Relaxed structures: amorphous SiO2/HfO2 with an oxide layer of 50% Ba and 50% Lu

Each slab has the added oxide between SiO2 below and HfO2 above. Learned potentials melted, quenched and relaxed it. DFT then relaxed only its middle, for up to 12 steps.

A slab (Ba4Hf24Lu4O106Si24), relaxed in r2SCAN:
162
Lattice="10.5 0 0 0 10.5 0 0 0 29" pbc="T T F"
O 4.816 9.271 5.058
O 5.303 1.534 5.184
O 2.946 6.941 5.281
O 7.318 10.379 5.269
O 1.127 8.597 5.372
O 5.71 4.229 5.485
Si 5.718 0.02 5.632
O 1.994 0.681 5.702
O 0.053 6.23 5.848
O 5.503 6.865 5.766
Si 4.252 7.87 5.774
O 3.381 3.003 6.032
O 7.854 5.862 5.984
Si 1.434 7.113 5.967
O 9.991 10.393 5.975
O 0.699 2.908 6.142
Si 5.011 2.874 6.066
Si 1.025 9.971 6.201
Si 8.499 0.38 6.281
O 8.59 2.023 6.259
Si 6.28 5.552 6.273
Si 2.096 2.129 6.458
Si 9.253 5.872 6.816
Si 9.8 2.844 6.989
O 3.852 8.416 7.241
O 5.594 0.103 7.255
O 9.397 4.352 7.355
O 5.571 2.79 7.611
O 1.685 7.072 7.587
O 1.512 9.627 7.731
O 8.112 10.235 7.725
O 6.005 5.307 7.874
O 2.183 1.842 8.062
O 9.069 6.907 8.08
Si 2.499 8.381 8.123
O 10.091 1.973 8.325
Si 6.66 10.375 8.437
Si 5.738 3.947 8.75
O 6.18 8.963 9.119
Si 0.999 2.23 9.221
O 0.762 3.927 9.214
O 7.133 3.971 9.601
Si 9.308 7.297 9.6
O 2.918 8.276 9.66
O 9.963 8.763 9.661
O 6.814 0.822 9.791
O 0.658 0.733 9.913
O 4.61 3.673 9.896
O 2.51 5.754 10.049
O 5.059 6.792 10.102
Si 1.028 5.1 10.257
O 10.4 6.285 10.271
O 7.838 7.287 10.315
Si 6.307 7.859 10.315
Ba 3.457 0.299 10.36
Si 3.473 6.952 10.528
O 2.102 2.47 10.578
Si 10.447 9.992 10.607
Si 7.712 1.005 11.194
Si 7.567 3.968 11.177
O 8.317 2.493 11.29
O 8.988 10.443 11.316
Si 4.707 3.353 11.534
O 1.109 9.524 11.591
O 0.971 4.477 11.793
O 6.045 8.524 11.765
O 4.637 1.801 11.946
O 8.481 4.998 11.907
Si 1.97 3.171 12.046
O 6.138 3.927 12.024
O 3.348 7.306 12.071
O 3.404 3.962 12.312
O 6.999 0.754 12.622
O 1.474 2.112 13.128
Ba 10.073 6.421 13.156
Hf 4.651 8.336 13.244
O 3.509 10.029 13.243
Lu 1.381 10.457 13.46
Lu 8.176 9.659 13.647
O 10.228 8.952 13.755
Lu 5.107 0.993 13.991
Ba 8.305 2.889 14.442
O 6.026 9.512 14.351
O 5.053 6.948 14.533
O 9.105 0.441 14.938
O 9.039 5.163 15.138
O 5.927 2.44 15.365
O 8.123 8.156 15.413
O 1.632 10.011 15.597
Ba 2.654 6.22 15.942
Hf 10.155 9.392 15.941
O 3.937 0.88 15.97
Hf 6.047 8.128 15.97
O 3.901 8.667 16.005
O 0.107 7.393 16.199
Si 3.099 10.033 16.402
Hf 8.854 6.48 16.474
O 3.429 3.854 16.839
O 6.694 6.465 17.011
Hf 4.892 2.513 17.108
O 6.329 9.422 17.373
O 0.42 4.219 17.642
O 9.746 9.965 17.685
O 2.811 10.075 17.965
O 6.187 3.83 18.278
O 8.745 5.89 18.416
O 2.752 6.092 18.439
O 6.074 1.27 18.6
Hf 2.207 3.806 18.554
O 3.71 2.389 18.916
Hf 6.6 5.762 18.934
O 1.178 2.062 19.099
O 8.767 2.479 19.217
Hf 6.217 9.756 19.249
Hf 9.796 4.323 19.257
O 5.515 7.557 19.282
Lu 9.921 0.58 19.41
Hf 2.708 0.716 19.584
Hf 6.892 2.613 19.788
Hf 3.701 6.842 19.883
O 1.073 4.671 20.114
O 4.698 5.175 20.065
O 4.445 10.069 20.138
O 7.976 10.162 20.077
O 7.791 4.567 20.17
O 1.148 10.091 20.174
O 2.844 0.97 21.735
O 6.339 0.966 21.736
O 9.844 0.966 21.741
O 2.846 6.22 21.742
O 6.341 6.216 21.745
O 9.841 6.216 21.745
O 2.838 3.693 21.937
O 6.34 3.692 21.936
O 9.844 3.689 21.936
O 2.84 8.944 21.94
O 6.342 8.939 21.935
O 9.841 8.94 21.932
Hf 1.091 4.804 22.229
Hf 4.59 4.806 22.23
Hf 8.093 4.806 22.227
Hf 1.09 10.056 22.221
Hf 4.592 10.054 22.223
Hf 8.091 10.055 22.222
Hf 2.84 2.217 23.322
Hf 6.339 2.219 23.32
Hf 9.841 2.22 23.323
Hf 2.841 7.47 23.326
Hf 6.342 7.468 23.327
Hf 9.841 7.472 23.324
O 1.099 0.924 23.695
O 4.593 0.924 23.694
O 8.084 0.927 23.692
O 8.093 3.366 23.747
O 1.097 6.176 23.698
O 4.591 6.173 23.704
O 8.093 6.176 23.7
O 1.087 8.617 23.749
O 4.592 8.614 23.748
O 8.092 8.617 23.748
O 1.089 3.364 23.755
O 4.587 3.364 23.75

A slab (Ba4Hf24Lu4O106Si24), relaxed in r2SCAN:
162
Lattice="10.5 0 0 0 10.5 0 0 0 29" pbc="T T F"
O 3.835 1.949 5.082
O 5.42 7.312 5.08
O 7.179 9.641 5.242
O 4.566 9.791 5.164
O 4.214 4.76 5.329
O 2.009 0.063 5.515
O 2.869 7.014 5.619
O 0.617 8.298 5.572
Si 5.799 8.831 5.647
O 9.753 10.49 5.574
Si 3.579 0.453 5.725
O 0.619 5.64 5.708
Si 4.319 6.324 5.824
O 7.817 1.751 5.931
Si 3.627 3.347 5.928
Si 8.202 0.136 6.054
O 2.006 3.444 6.105
Si 0.658 9.84 6.07
O 9.778 3.491 6.216
Si 1.352 7.005 6.168
Si 0.667 4.243 6.538
Si 8.435 2.931 6.916
O 5.976 8.555 7.24
O 3.978 0.544 7.303
O 4.425 3.103 7.323
O 7.401 4.099 7.439
O 4.625 6.351 7.427
O 8.092 10.269 7.648
O 0.725 9.852 7.679
O 1.272 7.04 7.801
O 0.771 4.534 8.136
Si 4.677 1.736 8.162
O 8.822 2.155 8.283
Si 5.634 7.336 8.253
O 6.238 1.427 8.486
Si 7.788 0.97 8.697
Si 7.916 5.142 8.676
O 9.323 5.934 8.711
O 6.863 6.361 8.702
Si 0.853 5.905 8.949
Si 1.296 9.686 9.223
O 2.883 9.256 9.45
O 2.519 5.93 9.454
O 1.29 0.781 9.617
O 3.91 1.759 9.605
O 5.23 8.073 9.609
O 1.852 3.249 10.104
O 7.481 4.37 10.1
Ba 8.441 8.38 10.1
O 8.061 0.497 10.185
O 0.394 8.756 10.157
Si 2.393 1.733 10.279
O 4.875 5.208 10.402
Si 4.052 8.808 10.485
O 0.417 5.485 10.575
Si 3.483 5.966 10.708
Si 6.18 4.542 11.118
Si 1.406 4.33 11.18
O 3.533 7.478 11.362
O 4.7 9.907 11.425
O 2.633 1.377 11.804
O 5.92 3.098 11.77
Ba 8.721 2.268 11.931
O 2.678 5.125 11.886
Lu 4.643 1.36 12.223
O 6.558 5.675 12.238
O 0.705 3.542 12.404
O 8.578 7.405 12.682
Ba 1.179 7.233 13.038
Si 7.713 6.141 13.281
O 7.912 0.233 13.418
O 8.612 4.859 13.65
Si 1.403 3.461 13.93
O 2.85 2.843 14.072
O 5.564 1.391 14.23
Lu 8.525 8.734 14.401
O 1.284 4.982 14.511
Si 6.796 0.426 14.578
O 0.082 2.74 14.664
O 7.012 6.744 14.659
O 6.353 9.368 14.879
O 10.036 10.15 15.104
O 10.033 7.157 15.231
O 2.002 8.783 15.196
Ba 4.7 3.672 15.404
Lu 9.815 4.89 15.375
Si 0.941 9.814 15.807
O 7.666 0.903 15.923
O 1.433 0.796 16.122
O 4.309 7.33 16.065
Hf 9.852 1.673 16.194
Hf 6.234 7.824 16.229
O 8.598 3.299 16.418
O 8.153 8.376 16.546
Hf 2.8 8.048 17.015
Hf 9.738 7.442 17.25
O 0.676 9.127 17.337
O 9.167 5.585 17.428
O 0.571 2.663 17.532
O 3.691 2.908 17.621
O 6.348 6.041 17.58
O 1.44 6.568 17.564
O 6.026 9.668 17.669
O 6.342 2.621 17.845
O 3.311 9.763 17.913
Hf 7.266 0.742 17.952
Lu 2.436 1.295 17.954
Hf 7.665 4.305 17.953
O 9.273 0.68 18.194
O 3.709 7.373 18.841
O 9.159 8.325 19
Hf 4.808 2.946 19.265
O 8.687 3.415 19.305
Hf 10.483 2.824 19.403
O 3.78 4.861 19.436
Hf 2.106 6.126 19.372
Hf 5.349 6.263 19.364
Hf 0.001 9.58 19.388
Hf 4.87 9.777 19.358
O 3.937 1.136 19.568
O 6.433 0.721 19.796
O 1.009 0.994 19.767
O 6.336 4.477 19.775
O 1.095 4.43 19.854
O 1.279 8.026 19.892
O 6.07 8.053 19.903
O 5.09 2.729 21.515
O 10.344 2.713 21.516
O 5.093 6.219 21.515
O 10.348 6.216 21.517
O 5.091 9.717 21.508
O 10.341 9.722 21.511
O 2.368 2.723 21.715
O 7.618 2.723 21.71
O 2.371 6.22 21.711
O 7.623 6.217 21.704
O 2.368 9.722 21.703
O 7.615 9.719 21.714
Hf 1.253 0.971 21.997
Hf 6.505 0.971 21.997
Hf 1.255 4.471 22.002
Hf 6.502 4.472 22
Hf 1.255 7.972 21.995
Hf 6.504 7.966 21.996
Hf 3.839 2.723 23.101
Hf 9.089 2.718 23.098
Hf 3.84 6.222 23.1
Hf 9.088 6.217 23.098
Hf 3.839 9.721 23.091
Hf 9.091 9.718 23.096
O 2.692 0.97 23.522
O 5.131 0.973 23.463
O 7.942 0.972 23.524
O 10.382 0.966 23.47
O 2.691 4.474 23.532
O 5.133 4.474 23.475
O 7.941 4.471 23.526
O 10.382 4.467 23.472
O 2.692 7.975 23.521
O 5.133 7.972 23.467
O 7.942 7.964 23.524
O 10.383 7.973 23.464

A slab (Ba4Hf24Lu4O106Si24), relaxed in r2SCAN:
162
Lattice="10.5 0 0 0 10.5 0 0 0 29" pbc="T T F"
O 3.696 0.195 5.034
O 1.957 2.213 5.071
O 0.95 10.071 5.12
O 6.264 9.827 5.234
O 7.103 7.134 5.407
O 8.821 9.131 5.417
Si 2.177 0.62 5.494
O 6.562 4.452 5.502
O 9.173 5.46 5.497
O 1.336 4.87 5.588
O 0.394 7.495 5.749
O 3.919 3.954 5.846
Si 5.102 0.3 5.89
Si 2.313 3.588 5.938
Si 7.601 5.665 5.944
Si 7.304 8.705 5.862
Si 10.387 9.056 5.905
O 5.554 1.892 6.01
Si 0.138 5.901 6.098
Si 5.445 3.518 6.304
O 2.238 0.575 7.102
O 10.259 9.547 7.447
O 4.855 10.169 7.374
O 2.057 3.175 7.485
O 6.982 8.707 7.475
O 7.612 5.646 7.566
O 0.058 5.784 7.713
O 5.776 3.847 7.894
Si 1.889 1.726 8.17
Si 5.565 8.991 8.24
O 4.657 7.613 8.28
O 0.335 1.472 8.566
O 2.214 6.775 8.588
Si 6.919 4.729 8.698
Si 10.296 10.442 8.776
Si 0.966 5.846 9.04
Si 3.706 6.649 9.206
O 2.957 2.153 9.322
O 3.947 5.013 9.319
O 8.002 3.671 9.358
O 8.854 10.484 9.541
O 1.524 4.454 9.715
O 5.745 9.453 9.759
O 0.921 9.838 9.779
Si 3.003 3.763 9.869
O 6.518 5.705 9.98
O 0.054 6.524 10.184
O 3.644 7.234 10.702
Si 8.429 3.459 10.919
Si 8.636 0.309 11.127
O 4.789 0.947 11.217
Si 5.599 10.043 11.249
O 8.561 1.913 11.335
O 3.512 3.295 11.333
O 9.777 4.26 11.337
Si 1.105 10.21 11.358
Si 9.952 5.874 11.539
O 1.965 1.065 11.552
Si 6.947 5.722 11.61
O 8.44 6.452 11.748
O 7.193 10.252 11.707
O 7.225 4.091 11.827
Si 3.457 1.728 11.86
O 2.016 9.021 11.94
O 10.01 10.274 11.88
Si 3.364 8.102 12.014
O 4.699 9.055 12.207
O 6.004 6.348 12.71
O 0.399 6.365 12.759
O 2.97 7.191 13.281
O 3.697 1.722 13.424
O 2.213 4.615 13.489
Si 1.785 6.096 13.707
Ba 6.405 2.377 13.966
Ba 9.659 8.22 14.473
O 0.65 10.232 14.64
Lu 2.651 3.03 14.798
O 7.349 4.821 14.77
Hf 6.26 6.408 14.845
O 1.254 6.59 15.169
O 7.187 8.152 15.171
O 8.259 1.033 15.312
Ba 2.995 9.476 15.432
O 4.474 6.055 15.519
O 0.605 2.76 15.595
O 5.362 0.263 15.749
O 4.647 3.198 15.723
Hf 10.145 0.914 15.819
O 2.72 1.367 16.362
O 2.517 4.415 16.616
Lu 7.158 9.819 16.552
Ba 8.545 4.092 16.807
O 9.55 9.638 16.875
Hf 4.747 1.662 17.025
Hf 4.647 4.931 17.221
O 6.38 6.103 17.241
Hf 1.477 6.185 17.182
O 1.741 8.256 17.536
Hf 1.484 2.9 17.595
O 10.223 1.833 17.704
O 6.052 3.239 17.673
O 10.052 6.868 17.773
O 6.437 0.77 18.121
O 3.292 6.377 18.115
O 0.561 4.589 18.263
O 3.315 2.46 18.425
O 6.634 8.68 18.514
Hf 10.374 8.776 18.539
O 3.802 9.874 18.928
Hf 6.525 6.691 19.242
O 7.919 4.731 19.313
O 5.243 4.981 19.331
Hf 3.011 8.018 19.311
O 1.138 10.193 19.311
O 8.797 9.899 19.484
Hf 6.389 3.375 19.631
Lu 9.966 1.178 19.683
Lu 9.796 5.728 19.695
Hf 6.871 10.307 19.725
Hf 2.96 0.973 19.751
O 1.144 7.428 20.028
O 7.986 1.983 20.145
O 1.316 2.196 20.111
O 8.313 7.238 20.128
O 4.802 7.517 20.144
O 4.913 1.9 20.227
O 3 0.732 21.799
O 6.505 0.732 21.799
O 10.003 0.732 21.8
O 3.007 5.983 21.799
O 6.509 5.982 21.795
O 10.005 5.981 21.797
O 3.008 3.259 21.999
O 6.51 3.261 21.996
O 10.008 3.26 21.997
O 3.007 8.511 21.993
O 6.506 8.51 21.99
O 10.008 8.509 21.993
Hf 1.257 2.148 22.284
Hf 4.76 2.149 22.283
Hf 8.258 2.147 22.285
Hf 1.258 7.399 22.28
Hf 4.756 7.398 22.278
Hf 8.257 7.398 22.278
Hf 3.009 4.734 23.385
Hf 6.51 4.737 23.383
Hf 10.008 4.734 23.385
Hf 3.006 9.985 23.383
Hf 6.506 9.982 23.382
Hf 10.005 9.984 23.383
O 1.254 0.779 23.757
O 4.754 0.78 23.755
O 8.255 0.78 23.76
O 1.257 3.587 23.813
O 4.761 3.59 23.809
O 8.258 3.591 23.81
O 1.258 6.029 23.753
O 4.76 6.03 23.752
O 8.257 6.033 23.756
O 1.256 8.839 23.805
O 4.757 8.838 23.806
O 8.254 8.839 23.802

A slab (Ba4Hf24Lu4O106Si24), relaxed in r2SCAN:
162
Lattice="10.5 0 0 0 10.5 0 0 0 30" pbc="T T F"
O 8.274 3.358 5.475
O 6.327 1.685 5.556
O 5.627 4.313 5.79
O 10.084 5.055 5.884
O 4.597 10.316 5.916
O 1.891 0.118 6.015
Si 6.782 3.162 6.046
O 0.167 2.249 6.189
Si 9.652 3.538 6.331
O 1.067 7.062 6.337
O 9.786 10.264 6.316
O 9.02 7.674 6.356
O 7.184 9.766 6.418
Si 5.993 0.391 6.484
O 3.303 5.57 6.631
O 3.271 8.268 6.556
Si 3.222 9.884 6.636
Si 0.534 0.724 6.718
Si 10.114 6.482 6.694
Si 8.67 9.215 6.847
Si 2.508 6.942 7.048
Si 4.653 4.762 7.056
O 6.888 3.154 7.675
O 4.352 3.371 7.892
O 9.363 3.619 7.914
O 5.704 0.952 8.008
O 5.41 5.811 8.022
O 3.261 10.345 8.188
O 0.81 0.624 8.348
O 9.987 6.098 8.286
Si 5.638 2.513 8.481
O 8.748 9.251 8.468
O 2.224 7.022 8.641
Si 9.175 4.836 8.953
O 6.569 7.898 8.966
Si 2.168 0.381 9.238
O 7.698 5.417 9.217
Si 6.348 6.304 9.222
Ba 8.765 1.324 9.644
Si 7.806 8.731 9.753
Si 2.209 7.931 9.998
O 1.824 9.506 9.985
O 2.455 1.685 10.079
O 5.726 2.49 10.063
O 9.733 4.247 10.325
O 3.721 7.907 10.508
O 7.426 10.035 10.528
O 5.653 6.128 10.697
O 8.813 7.767 10.672
O 1.024 7.324 10.927
O 5.046 0.33 11.635
Si 5.317 1.938 11.601
Si 2.335 2.221 11.643
Si 4.602 7.085 11.594
Si 10.177 8.033 11.597
O 1.292 3.462 11.702
O 10.395 9.648 11.71
Si 10.147 3.623 11.815
O 9.4 2.178 11.87
O 3.865 2.624 11.998
O 5.661 8.191 12.248
O 1.683 1.031 12.49
O 6.575 2.335 12.475
O 3.622 6.343 12.584
Si 5.497 9.755 12.805
O 9.683 4.522 13.025
O 10.104 7.332 13.02
Si 0.629 10.389 13.008
Hf 8.162 1.333 13.43
Ba 7.742 6.375 13.389
O 6.833 10.244 13.576
Lu 1.746 6.653 13.731
O 1.619 9.299 13.7
O 4.25 9.701 13.819
O 9.941 0.437 13.901
Si 2.949 9.282 14.74
O 8.223 2.478 14.895
O 1.125 5.217 15.113
O 2.892 7.715 15.093
Lu 9.744 3.985 15.246
O 8.552 5.668 15.633
O 3.003 10.225 15.999
Ba 5.081 1.048 16.438
O 6.029 4.578 16.539
O 3.695 3.2 16.995
Hf 1.524 5.198 17.135
O 3.509 5.731 17.058
O 0.033 3.71 17.165
Si 4.577 4.532 17.248
Hf 7.529 5.778 17.309
O 6.353 7.325 17.434
Ba 3.362 8.234 17.92
O 0.899 6.828 17.953
O 5.413 9.593 18.75
O 8.184 4.474 18.756
O 8.618 6.941 18.764
O 1.51 1.67 18.903
O 5.11 1.679 18.868
O 8.653 1.805 18.929
O 5.02 4.482 18.87
O 1.334 9.41 18.921
O 8.649 9.495 18.917
O 1.651 4.351 19.02
Hf 6.954 8.368 19.132
Hf 10.389 2.799 19.167
Hf 10.299 8.215 19.23
Lu 3.286 2.803 19.261
Lu 6.821 2.835 19.388
O 3.319 6.623 20.172
O 6.617 6.693 20.305
Hf 1.639 0.195 20.468
Hf 5.038 0.205 20.476
Hf 8.627 0.357 20.517
Hf 8.545 5.553 20.456
Hf 1.668 5.594 20.582
Hf 4.971 5.569 20.613
O 10.427 6.672 20.585
O 3.337 1.351 20.749
O 6.84 1.321 20.819
O 10.371 1.389 20.753
O 10.147 4.133 20.786
O 3.365 9.4 20.941
O 3.334 4.191 21.021
O 6.809 4.246 21.004
O 6.853 9.309 20.959
O 10.261 9.33 20.976
O 1.563 0.026 22.614
O 5.064 0.03 22.616
O 8.555 0.03 22.615
O 1.564 5.277 22.619
O 5.065 5.282 22.62
O 8.556 5.282 22.621
O 1.567 2.751 22.81
O 5.068 2.753 22.815
O 8.566 2.754 22.813
O 1.566 8 22.812
O 5.066 8.003 22.816
O 8.565 8.003 22.813
Hf 3.317 3.866 23.101
Hf 6.816 3.871 23.104
Hf 10.317 3.866 23.101
Hf 3.318 9.115 23.098
Hf 6.816 9.12 23.101
Hf 10.317 9.115 23.097
Hf 1.567 1.279 24.197
Hf 5.067 1.28 24.201
Hf 8.565 1.281 24.2
Hf 1.566 6.53 24.202
Hf 5.067 6.531 24.205
Hf 8.565 6.532 24.204
O 3.316 2.426 24.627
O 6.817 2.428 24.628
O 10.318 2.426 24.626
O 3.316 5.235 24.575
O 6.814 5.237 24.583
O 10.315 5.236 24.572
O 3.316 7.678 24.629
O 6.817 7.679 24.63
O 10.317 7.678 24.627
O 3.315 10.485 24.57
O 6.814 10.487 24.577
O 10.314 10.485 24.567

A slab (Ba4Hf24Lu4O106Si24), relaxed in r2SCAN:
162
Lattice="10.5 0 0 0 10.5 0 0 0 29" pbc="T T F"
O 8.019 7.15 5.008
O 6.321 9.27 5.114
O 5.318 6.712 5.26
O 4.869 4.063 5.401
O 8.17 0.663 5.464
O 5.598 1.404 5.636
Si 6.573 7.713 5.586
O 0.346 6.641 5.656
O 3.066 2.214 5.814
Si 6.651 0.181 5.901
O 2.818 5.676 5.907
Si 4.449 5.534 6.001
Si 9.285 6.987 6.047
O 0.367 1.914 6.052
Si 4.62 2.615 6.133
O 8.524 3.012 6.233
Si 9.27 1.555 6.329
O 1.88 10.378 6.379
Si 1.857 1.486 6.611
Si 1.638 6.504 6.657
O 9.398 8.479 6.699
O 8.886 5.684 6.929
O 2.342 7.92 6.977
O 6.735 7.722 7.206
Si 8.494 4.187 7.346
O 6.513 10.289 7.499
O 4.791 5.529 7.596
Si 1.972 9.331 7.612
O 9.37 0.597 7.652
O 4.869 2.918 7.735
O 7.057 4.287 8.046
Si 9.541 9.507 7.955
O 1.124 5.967 8.124
O 2.27 1.735 8.199
Si 6.81 8.898 8.316
O 9.59 3.572 8.373
Si 5.484 4.293 8.39
O 0.569 9.319 8.448
O 3.149 9.835 8.604
O 8.329 9.086 8.979
Si 2.928 0.792 9.353
O 5.722 8.61 9.437
Si 1.954 6.263 9.602
O 3.522 6.892 9.593
Si 9.053 3.535 9.994
O 5.517 4.256 10.015
O 4.197 1.309 10.089
O 8.185 2.217 10.301
O 2.143 4.793 10.293
Si 4.783 7.611 10.336
O 8.14 4.9 10.381
O 1.699 0.644 10.51
O 1.056 7.239 10.477
O 10.425 3.513 10.875
O 5.917 6.575 10.94
Ba 9.454 0.081 11.026
Si 6.614 5.092 10.993
Si 1.297 4.12 11.516
O 4.229 8.617 11.482
Ba 5.895 1.933 11.569
Si 1.973 1.22 12.012
O 2.202 2.821 12.066
O 6.616 4.396 12.437
O 9.205 8.297 12.387
Lu 0.624 7.244 12.531
O 3.211 0.381 12.679
O 1.036 5.171 12.697
O 0.641 0.835 12.846
Si 3.572 9.239 12.82
O 9.111 2.424 13.336
O 2.33 8.368 13.308
O 4.81 9.453 13.868
Si 10.007 1.285 14.015
O 9.093 10.443 14.155
Lu 7.743 3.791 14.284
Hf 8.822 8.501 14.272
O 10.312 7.343 14.654
O 6.935 7.985 14.809
Si 5.489 8.692 15.142
O 5.995 3.014 15.19
O 0.378 1.479 15.353
Ba 3.85 1.691 15.512
O 4.596 7.454 15.64
Ba 2.162 6.541 15.738
O 8.397 2.471 15.936
O 7.779 5.072 16.055
O 2.849 3.897 16.309
O 5.692 9.839 16.267
Lu 6.226 6.479 16.819
O 0.053 3.727 16.992
Hf 9.9 1.843 17.066
Hf 6.808 3.151 17.077
O 8.226 9.283 17.243
O 0.014 7.612 17.598
O 5.377 1.758 17.69
O 5.575 4.703 17.691
Lu 9.411 5.435 17.652
O 0.082 10.315 17.702
Hf 1.896 3.734 17.924
Si 9.666 8.979 17.912
Hf 6.5 10.327 18.08
O 7.916 1.372 18.155
O 7.835 6.794 18.162
O 1.251 1.844 18.308
O 1.292 5.616 18.279
O 4.641 7.036 18.464
O 8.375 3.788 18.584
O 4.473 10.203 18.778
O 3.477 3.523 19.248
O 2.116 8.855 19.443
Hf 4.801 5.11 19.531
O 6.423 8.827 19.497
Hf 0.986 0.256 19.585
Hf 4.553 1.78 19.599
Hf 1.051 7.094 19.595
O 9.626 8.866 19.57
Hf 4.24 8.485 19.736
Hf 7.903 2.416 19.948
O 6.01 3.347 19.907
Hf 7.924 7.565 19.933
O 6.392 0.931 20.193
O 9.751 1.214 20.225
O 9.734 6.312 20.174
O 2.765 0.957 20.276
O 6.35 6.208 20.329
O 2.919 6.381 20.259
O 1.029 4.657 21.866
O 4.524 4.658 21.869
O 8.034 4.661 21.868
O 1.024 9.908 21.861
O 4.534 9.909 21.862
O 8.029 9.91 21.861
O 1.033 1.936 22.049
O 4.527 1.937 22.055
O 8.03 1.936 22.055
O 1.03 7.182 22.059
O 4.529 7.184 22.057
O 8.027 7.185 22.057
Hf 2.779 0.819 22.34
Hf 6.279 0.819 22.343
Hf 9.781 0.817 22.341
Hf 6.278 6.069 22.348
Hf 2.779 6.065 22.351
Hf 9.779 6.066 22.351
Hf 1.032 3.401 23.447
Hf 4.528 3.401 23.45
Hf 8.032 3.401 23.448
Hf 1.029 8.652 23.446
Hf 4.53 8.653 23.445
Hf 8.029 8.656 23.446
O 2.775 4.692 23.825
O 6.279 4.695 23.819
O 9.784 4.694 23.826
O 2.777 9.943 23.808
O 6.281 9.948 23.817
O 9.778 9.946 23.816
O 2.779 2.249 23.875
O 6.279 2.255 23.871
O 9.783 2.252 23.868
O 2.781 7.502 23.877
O 6.278 7.505 23.875
O 9.777 7.504 23.874

A slab (Ba4Hf24Lu4O106Si24), relaxed in r2SCAN:
162
Lattice="10.5 0 0 0 10.5 0 0 0 30" pbc="T T F"
O 5.676 0.878 5.447
O 5.989 3.707 5.58
O 4.788 8.552 5.663
O 7.83 5.786 5.855
O 5.156 6.067 6.21
Si 5.959 2.256 6.33
O -0.001 6.681 6.302
O 2.629 6.923 6.342
Si 5.198 10.013 6.266
Si 6.423 5.077 6.356
Si 4.192 7.309 6.569
O 2.158 2.069 6.724
O 1.403 4.589 6.719
Si 8.938 6.659 6.71
O 8.448 8.192 6.703
O 8.978 0.225 6.938
O 3.774 10.405 6.936
O 7.445 2.252 6.953
Si 1.363 6.176 7.042
O 10.113 2.678 7.245
O 6.44 9.789 7.288
O 4.737 2.256 7.43
Si 1.163 3.161 7.406
Si 3.377 1.341 7.52
Si 8.029 9.513 7.496
Si 8.837 1.728 7.55
O 6.666 4.734 7.95
O 8.926 6.031 8.22
O 4.245 7.67 8.167
O 1.363 6.406 8.67
O 6.693 7.176 8.791
Si 7.486 5.762 8.904
O 2.813 1.052 9.017
O 1.645 3.34 8.961
O 8.263 9.516 9.106
O 8.643 1.626 9.158
Si 5.213 7.354 9.407
O 0.169 10.466 9.67
Si 9.073 0.191 9.882
Si 2.413 2.328 9.975
O 4.611 5.939 10.07
Si 1.295 7.124 10.151
O 1.925 8.67 10.216
O 7.581 5.097 10.329
O 3.393 3.471 10.63
O 5.378 8.431 10.653
Si 1.287 10.136 10.806
Si 3.561 5.122 11.014
O 2.216 6.076 11.041
O 10.373 7.176 10.968
O 1.863 1.302 11.13
O 8.696 0.38 11.388
Ba 7.202 2.852 11.391
O 7.845 7.918 11.498
Si 6.368 8.367 11.978
Si 9.212 7.304 12.158
O 0.923 9.807 12.294
O 3.97 4.905 12.543
O 9.022 5.834 12.849
O 5.796 7.289 13.035
O 6.343 9.69 12.984
Lu 9.533 10.425 13.286
O 5.25 1.642 13.362
O 9.601 8.284 13.365
O 7.875 1.289 13.638
Ba 2.836 2.272 13.627
O 7.108 4.191 13.608
Ba 1.995 7.664 13.687
Si 6.425 0.689 13.858
Lu 5.362 5.465 13.943
Si 8.349 5.047 14.095
O 0.539 1.136 14.316
O 1.437 5.373 14.572
O 3.665 9.69 14.592
O 9.494 4.314 14.974
Lu 5.408 8.469 14.985
O 7.58 6.074 15.21
O 4.388 6.681 15.22
O 6.384 0.113 15.451
Si 0.25 5.2 15.583
O 9.235 0.034 15.82
Si 0.264 0.611 15.803
O 9.988 6.746 15.837
O 1.237 9.815 16.116
Si 8.42 6.916 16.339
Hf 3.192 10.273 16.393
O 7.557 8.316 16.456
O 3.631 1.665 16.582
O 0.662 1.756 16.859
O 4.436 8.786 16.932
O 0.636 4.677 17.058
Hf 7.659 10.389 17.052
O 8.525 6.477 17.915
Ba 0.773 7.828 17.935
O 8.817 1.19 18.252
O 6.222 1.343 18.273
Lu 4.339 2.64 18.288
Hf 0.607 3.044 18.29
O 9.06 9.231 18.538
O 2.664 9.698 18.506
O 6.064 3.966 18.6
O 6.221 9.398 18.646
O 9.283 3.814 18.743
O 2.465 3.676 18.757
Hf 4.248 8.228 18.807
Hf 7.631 2.66 19.034
O 3 6.736 19.086
O 5.74 6.872 19.08
Hf 7.572 7.896 19.118
O 0.699 1.314 19.673
O 0.525 6.356 19.945
Hf 9.42 0.072 20.049
O 4.094 1.283 19.96
Hf 2.296 5.175 20.137
Hf 2.274 0.186 20.184
Hf 5.902 0.218 20.164
Hf 6.024 5.222 20.177
Hf 9.46 5.251 20.199
O 7.65 1.296 20.523
O 7.825 6.463 20.479
O 0.628 3.954 20.644
O 4.207 4.41 20.635
O 4.286 9.248 20.609
O 0.644 9.433 20.619
O 7.616 3.955 20.681
O 7.707 9.252 20.696
O 2.428 5.212 22.291
O 5.925 5.215 22.29
O 9.419 5.216 22.291
O 2.427 10.462 22.291
O 5.926 10.466 22.292
O 9.419 10.467 22.293
O 2.431 2.686 22.483
O 5.932 2.689 22.488
O 9.431 2.691 22.488
O 2.432 7.937 22.484
O 5.932 7.94 22.489
O 9.43 7.941 22.488
Hf 0.681 3.803 22.775
Hf 4.181 3.804 22.775
Hf 7.68 3.806 22.778
Hf 0.682 9.053 22.776
Hf 4.182 9.054 22.776
Hf 7.68 9.056 22.78
Hf 2.431 1.217 23.875
Hf 5.931 1.218 23.878
Hf 9.43 1.22 23.878
Hf 2.432 6.466 23.873
Hf 5.931 6.467 23.877
Hf 9.43 6.47 23.876
O 0.678 5.174 24.243
O 4.181 5.173 24.247
O 7.676 5.176 24.25
O 0.678 10.424 24.245
O 4.182 10.424 24.248
O 0.684 2.365 24.302
O 4.179 2.365 24.302
O 7.682 2.369 24.304
O 0.684 7.615 24.301
O 4.181 7.615 24.302
O 7.683 7.618 24.304
O 7.676 10.427 24.252
